Relaxed surfaces of Pt3Ag2Au4 (P-3m1)

Miller indices refer to the conventional cell with roughly a = 2.8 Å, c = 21.3 Å. A slab's termination, or an adsorbate's site, needn't be the most stable one. Unless it was free, the lattice is the bulk crystal's, which may come from another functional.

A (0001) slab (2 Ag, 4 Au and 3 Pt atoms), relaxed in r2SCAN+rVV10:
9
Lattice="2.8178 0 0 -1.4089 2.4402 0 0 0 33.3096" pbc="T T F"
Au 1.409 0.813 7.161
Au 0 0 9.647
Pt 0 1.627 12.006
Ag 1.409 0.813 14.327
Pt 0 0 16.655
Ag 0 1.627 18.983
Pt 1.409 0.813 21.304
Au 0 0 23.663
Au 0 1.627 26.148

A (01-12) slab (10 Ag, 20 Au and 15 Pt atoms), relaxed in r2SCAN+rVV10:
45
Lattice="2.8178 0 0 0 21.9085 0 0 0 26.0471" pbc="T T F"
Au 0 13.304 7.247
Au 1.409 15.672 7.276
Ag 1.409 20.219 7.743
Pt 0 17.863 8.032
Ag 1.409 2.939 8.333
Pt 0 0.561 8.503
Au 1.409 7.605 8.759
Pt 0 5.262 8.944
Au 0 9.995 9.017
Au 1.409 12.409 9.49
Au 0 15.05 9.807
Pt 1.409 17.576 10.296
Ag 0 20.041 10.257
Pt 1.409 0.617 10.77
Ag 0 3.071 10.841
Pt 1.409 5.531 11.241
Au 0 8.001 11.297
Au 1.409 10.488 11.627
Au 0 13.025 11.937
Au 1.409 15.538 12.289
Pt 0 18.054 12.55
Ag 1.409 20.512 12.738
Pt 0 1.087 13.024
Ag 1.409 3.571 13.309
Pt 0 6.029 13.497
Au 1.409 8.545 13.758
Au 0 11.058 14.11
Au 1.409 13.594 14.42
Au 0 16.082 14.75
Pt 1.409 18.552 14.806
Ag 0 21.012 15.206
Pt 1.409 1.558 15.277
Ag 0 4.042 15.79
Pt 1.409 6.507 15.751
Au 0 9.032 16.24
Au 1.409 11.674 16.557
Au 0 14.088 17.031
Pt 0 18.821 17.103
Au 1.409 16.478 17.288
Pt 0 1.614 17.544
Ag 1.409 21.144 17.714
Pt 0 6.22 18.015
Ag 1.409 3.864 18.304
Au 1.409 8.41 18.771
Au 0 10.779 18.8

A (01-13) slab (10 Ag, 20 Au and 15 Pt atoms), relaxed in r2SCAN+rVV10:
45
Lattice="2.8178 0 0 -1.4089 22.5778 0 0 0 23.6955" pbc="T T F"
Au 1.409 5.938 6.931
Au 0 8.468 6.935
Au 1.409 11.038 7.022
Ag 1.409 1.004 7.111
Au 0 13.589 7.119
Ag 0 18.538 7.196
Pt 0 3.544 7.354
Pt 1.409 16.045 7.492
Pt 1.409 21.103 7.453
Au 0 6.671 9.346
Au 1.409 9.209 9.375
Ag 0 1.698 9.485
Au 0 11.753 9.479
Pt 1.409 4.208 9.584
Au 1.409 14.26 9.632
Ag 1.409 19.274 9.563
Pt 0 21.818 9.64
Pt 0 16.823 9.686
Au 1.409 7.469 11.703
Pt 0 0 11.848
Ag 1.409 2.483 11.819
Pt 0 4.961 11.796
Au 0 10.02 11.779
Au 1.409 12.558 11.916
Pt 1.409 17.616 11.899
Ag 0 20.095 11.877
Au 0 15.108 11.992
Pt 1.409 5.755 14.009
Pt 1.409 0.76 14.056
Ag 0 3.303 14.133
Au 0 8.318 14.063
Pt 0 18.37 14.111
Au 1.409 10.825 14.216
Ag 1.409 20.88 14.211
Au 0 13.369 14.32
Au 1.409 15.907 14.35
Pt 0 1.474 16.242
Pt 0 6.533 16.203
Pt 1.409 19.034 16.341
Ag 1.409 4.04 16.5
Au 1.409 8.989 16.576
Ag 0 21.573 16.584
Au 0 11.54 16.674
Au 1.409 14.11 16.76
Au 0 16.64 16.764

A (0001) slab (2 Ag, 4 Au and 3 Pt atoms), relaxed in r2SCAN:
9
Lattice="2.8302 0 0 -1.4151 2.451 0 0 0 33.4355" pbc="T T F"
Au 1.415 0.817 7.16
Au 0 0 9.669
Pt 0 1.634 12.041
Ag 1.415 0.817 14.375
Pt 0 0 16.718
Ag 0 1.634 19.06
Pt 1.415 0.817 21.395
Au 0 0 23.767
Au 0 1.634 26.276

A (0001) slab with O added as an adsorbate (14 Ag, 28 Au, 1 O and 21 Pt atoms), relaxed in r2SCAN with the first 35 atoms held:
64
Lattice="-1.4151 7.3531 0 -7.0755 2.451 0 0 0 33.4355" pbc="T T F"
Au -1.415 0.817 5.91
Au -5.66 3.268 5.91
Au -2.83 3.268 5.91
Au -7.076 5.719 5.91
Au -4.245 5.719 5.91
Au -1.415 5.719 5.91
Au -5.66 8.17 5.91
Au 0 0 8.419
Au -4.245 2.451 8.419
Au -1.415 2.451 8.419
Au -5.66 4.902 8.419
Au -2.83 4.902 8.419
Au -7.076 7.353 8.419
Au -4.245 7.353 8.419
Pt -2.83 1.634 10.791
Pt -7.076 4.085 10.791
Pt -4.245 4.085 10.791
Pt -1.415 4.085 10.791
Pt -5.66 6.536 10.791
Pt -2.83 6.536 10.791
Pt -7.076 8.987 10.791
Ag -1.415 0.817 13.125
Ag -5.66 3.268 13.125
Ag -2.83 3.268 13.125
Ag -7.076 5.719 13.125
Ag -4.245 5.719 13.125
Ag -1.415 5.719 13.125
Ag -5.66 8.17 13.125
Pt 0 0 15.468
Pt -4.245 2.451 15.468
Pt -1.415 2.451 15.468
Pt -5.66 4.902 15.468
Pt -2.83 4.902 15.468
Pt -7.076 7.353 15.468
Pt -4.245 7.353 15.468
Ag -2.829 1.637 17.81
Ag -7.073 4.083 17.81
Ag -4.245 4.085 17.82
Ag -1.416 4.085 17.813
Ag -5.659 6.535 17.813
Ag -2.833 6.535 17.81
Ag -7.075 8.988 17.813
Pt -1.415 0.817 20.145
Pt -7.077 5.711 20.141
Pt -1.421 5.724 20.141
Pt -5.653 8.173 20.141
Pt -5.658 3.266 20.164
Pt -2.83 3.271 20.164
Pt -4.248 5.718 20.164
Au -0.012 0.008 22.534
Au -4.231 2.439 22.537
Au -1.416 2.437 22.534
Au -5.678 4.896 22.537
Au -2.827 4.921 22.537
Au -7.076 7.353 22.478
Au -4.233 7.36 22.534
Au -4.245 4.085 24.947
Au -1.393 4.055 24.936
Au -5.646 6.571 24.936
Au -7.113 8.983 24.936
Au -2.963 1.694 25.084
Au -6.957 4.17 25.084
Au -2.815 6.391 25.084
O -1.415 0.817 26.223

A (0001) slab with O added as an adsorbate (14 Ag, 28 Au, 1 O and 21 Pt atoms), relaxed in r2SCAN with the first 35 atoms held:
64
Lattice="-1.4151 7.3531 0 -7.0755 2.451 0 0 0 33.4355" pbc="T T F"
Au -1.415 0.817 5.91
Au -5.66 3.268 5.91
Au -2.83 3.268 5.91
Au -7.076 5.719 5.91
Au -4.245 5.719 5.91
Au -1.415 5.719 5.91
Au -5.66 8.17 5.91
Au 0 0 8.419
Au -4.245 2.451 8.419
Au -1.415 2.451 8.419
Au -5.66 4.902 8.419
Au -2.83 4.902 8.419
Au -7.076 7.353 8.419
Au -4.245 7.353 8.419
Pt -2.83 1.634 10.791
Pt -7.076 4.085 10.791
Pt -4.245 4.085 10.791
Pt -1.415 4.085 10.791
Pt -5.66 6.536 10.791
Pt -2.83 6.536 10.791
Pt -7.076 8.987 10.791
Ag -1.415 0.817 13.125
Ag -5.66 3.268 13.125
Ag -2.83 3.268 13.125
Ag -7.076 5.719 13.125
Ag -4.245 5.719 13.125
Ag -1.415 5.719 13.125
Ag -5.66 8.17 13.125
Pt 0 0 15.468
Pt -4.245 2.451 15.468
Pt -1.415 2.451 15.468
Pt -5.66 4.902 15.468
Pt -2.83 4.902 15.468
Pt -7.076 7.353 15.468
Pt -4.245 7.353 15.468
Ag -2.827 1.634 17.817
Ag -7.075 4.083 17.813
Ag -4.244 4.085 17.814
Ag -1.414 4.085 17.814
Ag -5.66 6.533 17.813
Ag -2.829 6.539 17.814
Ag -7.076 8.986 17.812
Pt -5.662 3.266 20.15
Pt -5.656 8.168 20.141
Pt -1.408 0.816 20.167
Pt -2.83 3.268 20.158
Pt -7.077 5.717 20.153
Pt -4.24 5.721 20.15
Pt -1.417 5.719 20.152
Au -4.242 2.437 22.515
Au -1.392 2.455 22.549
Au -5.676 4.879 22.509
Au -2.838 4.924 22.535
Au -4.22 7.347 22.533
Au -7.083 7.372 22.499
Au -0.012 0.01 22.595
Au -2.812 1.65 24.948
Au -4.303 4.1 24.94
Au -5.691 6.543 24.883
Au -1.468 4.135 24.955
Au -7.01 8.979 24.983
Au -3.024 6.462 25.412
Au -7.149 4.305 25.45
O -8.435 9.773 26.352

A (0001) slab with OH added as an adsorbate (14 Ag, 28 Au, 1 H, 1 O and 21 Pt atoms), relaxed in r2SCAN with the first 35 atoms held:
65
Lattice="-1.4151 7.3531 0 -7.0755 2.451 0 0 0 33.4355" pbc="T T F"
Au -1.415 0.817 5.91
Au -5.66 3.268 5.91
Au -2.83 3.268 5.91
Au -7.076 5.719 5.91
Au -4.245 5.719 5.91
Au -1.415 5.719 5.91
Au -5.66 8.17 5.91
Au 0 0 8.419
Au -4.245 2.451 8.419
Au -1.415 2.451 8.419
Au -5.66 4.902 8.419
Au -2.83 4.902 8.419
Au -7.076 7.353 8.419
Au -4.245 7.353 8.419
Pt -2.83 1.634 10.791
Pt -7.076 4.085 10.791
Pt -4.245 4.085 10.791
Pt -1.415 4.085 10.791
Pt -5.66 6.536 10.791
Pt -2.83 6.536 10.791
Pt -7.076 8.987 10.791
Ag -1.415 0.817 13.125
Ag -5.66 3.268 13.125
Ag -2.83 3.268 13.125
Ag -7.076 5.719 13.125
Ag -4.245 5.719 13.125
Ag -1.415 5.719 13.125
Ag -5.66 8.17 13.125
Pt 0 0 15.468
Pt -4.245 2.451 15.468
Pt -1.415 2.451 15.468
Pt -5.66 4.902 15.468
Pt -2.83 4.902 15.468
Pt -7.076 7.353 15.468
Pt -4.245 7.353 15.468
Ag -2.83 1.634 17.814
Ag -7.075 4.083 17.81
Ag -4.241 4.079 17.817
Ag -1.416 4.084 17.817
Ag -5.66 6.533 17.812
Ag -2.831 6.534 17.814
Ag -7.08 8.981 17.812
Pt -1.413 0.818 20.149
Pt -5.659 3.264 20.142
Pt -7.078 5.709 20.148
Pt -4.245 5.708 20.147
Pt -5.661 8.173 20.141
Pt -2.819 3.263 20.176
Pt -1.43 5.713 20.165
Au -7.075 2.464 22.518
Au -4.245 2.466 22.523
Au -5.661 4.909 22.541
Au -7.088 7.357 22.483
Au -4.243 7.365 22.487
Au -1.391 2.449 22.582
Au -2.853 4.896 22.58
Au -5.653 6.669 24.915
Au -7.087 9.049 24.914
Au -2.849 1.731 25.005
Au -4.191 4.206 25.047
Au -1.412 4.203 25.034
Au -2.83 6.657 24.994
Au -7.135 4.213 25.05
O -5.662 4.035 26.763
H -5.66 4.87 27.249

A (0001) slab with OH added as an adsorbate (14 Ag, 28 Au, 1 H, 1 O and 21 Pt atoms), relaxed in r2SCAN with the first 35 atoms held:
65
Lattice="-1.4151 7.3531 0 -7.0755 2.451 0 0 0 33.4355" pbc="T T F"
Au -1.415 0.817 5.91
Au -5.66 3.268 5.91
Au -2.83 3.268 5.91
Au -7.076 5.719 5.91
Au -4.245 5.719 5.91
Au -1.415 5.719 5.91
Au -5.66 8.17 5.91
Au 0 0 8.419
Au -4.245 2.451 8.419
Au -1.415 2.451 8.419
Au -5.66 4.902 8.419
Au -2.83 4.902 8.419
Au -7.076 7.353 8.419
Au -4.245 7.353 8.419
Pt -2.83 1.634 10.791
Pt -7.076 4.085 10.791
Pt -4.245 4.085 10.791
Pt -1.415 4.085 10.791
Pt -5.66 6.536 10.791
Pt -2.83 6.536 10.791
Pt -7.076 8.987 10.791
Ag -1.415 0.817 13.125
Ag -5.66 3.268 13.125
Ag -2.83 3.268 13.125
Ag -7.076 5.719 13.125
Ag -4.245 5.719 13.125
Ag -1.415 5.719 13.125
Ag -5.66 8.17 13.125
Pt 0 0 15.468
Pt -4.245 2.451 15.468
Pt -1.415 2.451 15.468
Pt -5.66 4.902 15.468
Pt -2.83 4.902 15.468
Pt -7.076 7.353 15.468
Pt -4.245 7.353 15.468
Ag -2.83 1.639 17.814
Ag -7.071 4.083 17.814
Ag -4.245 4.085 17.818
Ag -1.416 4.084 17.814
Ag -5.659 6.536 17.814
Ag -2.834 6.534 17.814
Ag -7.076 8.988 17.814
Pt -1.415 0.817 20.143
Pt -7.079 5.715 20.146
Pt -1.417 5.724 20.146
Pt -5.655 8.169 20.146
Pt -5.655 3.264 20.166
Pt -2.829 3.274 20.166
Pt -4.251 5.717 20.166
Au -0.005 0.004 22.533
Au -4.235 2.448 22.541
Au -1.416 2.444 22.533
Au -5.669 4.895 22.541
Au -2.833 4.913 22.541
Au -7.076 7.353 22.493
Au -4.239 7.356 22.533
Au -2.926 1.693 24.973
Au -6.977 4.139 24.973
Au -1.388 4.064 24.979
Au -2.833 6.424 24.973
Au -5.656 6.57 24.979
Au -7.107 8.974 24.979
Au -4.245 4.085 25.052
O -1.415 0.817 26.506
H -1.415 0.817 27.471

A (0001) slab with OH added as an adsorbate (14 Ag, 28 Au, 1 H, 1 O and 21 Pt atoms), relaxed in r2SCAN with the first 35 atoms held:
65
Lattice="-1.4151 7.3531 0 -7.0755 2.451 0 0 0 33.4355" pbc="T T F"
Au -1.415 0.817 5.91
Au -5.66 3.268 5.91
Au -2.83 3.268 5.91
Au -7.076 5.719 5.91
Au -4.245 5.719 5.91
Au -1.415 5.719 5.91
Au -5.66 8.17 5.91
Au 0 0 8.419
Au -4.245 2.451 8.419
Au -1.415 2.451 8.419
Au -5.66 4.902 8.419
Au -2.83 4.902 8.419
Au -7.076 7.353 8.419
Au -4.245 7.353 8.419
Pt -2.83 1.634 10.791
Pt -7.076 4.085 10.791
Pt -4.245 4.085 10.791
Pt -1.415 4.085 10.791
Pt -5.66 6.536 10.791
Pt -2.83 6.536 10.791
Pt -7.076 8.987 10.791
Ag -1.415 0.817 13.125
Ag -5.66 3.268 13.125
Ag -2.83 3.268 13.125
Ag -7.076 5.719 13.125
Ag -4.245 5.719 13.125
Ag -1.415 5.719 13.125
Ag -5.66 8.17 13.125
Pt 0 0 15.468
Pt -4.245 2.451 15.468
Pt -1.415 2.451 15.468
Pt -5.66 4.902 15.468
Pt -2.83 4.902 15.468
Pt -7.076 7.353 15.468
Pt -4.245 7.353 15.468
Ag -2.832 1.636 17.815
Ag -7.075 4.085 17.816
Ag -4.243 4.086 17.816
Ag -1.417 4.087 17.815
Ag -5.658 6.537 17.816
Ag -2.832 6.534 17.815
Ag -7.077 8.985 17.816
Pt -1.416 0.814 20.147
Pt -5.657 3.269 20.149
Pt -7.078 5.72 20.146
Pt -2.824 3.266 20.164
Pt -4.251 5.714 20.166
Pt -1.419 5.726 20.162
Pt -5.66 8.171 20.157
Au -7.07 2.464 22.546
Au -4.242 2.459 22.526
Au -2.832 4.903 22.521
Au -7.078 7.355 22.518
Au -4.242 7.357 22.522
Au -1.403 2.447 22.55
Au -5.674 4.901 22.555
Au -2.838 1.651 25.01
Au -7.064 4.115 25.017
Au -4.217 4.089 25.012
Au -1.411 4.129 25.002
Au -2.846 6.535 24.982
Au -5.645 6.571 25.007
Au -7.059 8.989 24.999
O -7.167 3.887 27.069
H -7.019 4.757 27.46
